Relaxed structures: C2/c Ta2O5(100) on C2/c Nb2O5(100)

1 cell of Ta2O5(100) on 1 of Nb2O5(100), with [010] along [010]; the film is strained by +0.6% and +0.6% in the plane and −0.6% along its normal. The learned potential PET-MAD placed the film on the substrate, for up to three pairs of terminations. DFT then relaxed up to 6 Å on each side of the interface, with the rest of the substrate held and the rest of the film rigid, and the same atoms of each slab alone.

The strained slab of C2/c Ta2O5(100) alone (30 O and 12 Ta atoms), relaxed in r2SCAN+rVV10:
42
Lattice="4.868 0 0 0 5.5447 0 0 0 30.72" pbc="T T F"
O 2.322 1.687 6.601
O 2.55 4.459 6.601
Ta 1.347 0.199 7.388
O 4.763 1.48 7.419
Ta 3.526 2.971 7.388
O 0.109 4.252 7.418
O 1.932 0.281 9.182
O 2.942 3.053 9.183
O 0.272 2.143 10.532
O 4.604 4.916 10.532
Ta 1.234 0.624 10.919
Ta 3.644 3.397 10.918
O 2.783 1.588 11.723
O 2.095 4.36 11.723
O 0.35 0.507 12.829
O 4.529 3.28 12.828
Ta 3.677 1.451 13.635
Ta 1.201 4.223 13.635
O 2.184 2.729 14.027
O 2.694 5.502 14.025
O 4.404 1.847 15.362
O 0.476 4.622 15.362
O 2.187 0.969 16.699
O 2.692 3.742 16.698
Ta 3.677 2.249 17.086
Ta 1.2 5.022 17.087
O 4.529 0.421 17.897
O 0.349 3.194 17.897
O 2.784 2.102 18.993
O 2.095 4.875 18.993
Ta 3.647 0.282 19.798
Ta 1.233 3.055 19.798
O 0.275 1.543 20.194
O 4.602 4.313 20.195
O 2.95 0.649 21.531
O 1.923 3.419 21.535
Ta 3.526 0.718 23.33
O 4.766 2.216 23.337
Ta 1.344 3.49 23.333
O 0.102 4.987 23.334
O 2.331 2.018 24.122
O 2.537 4.792 24.124
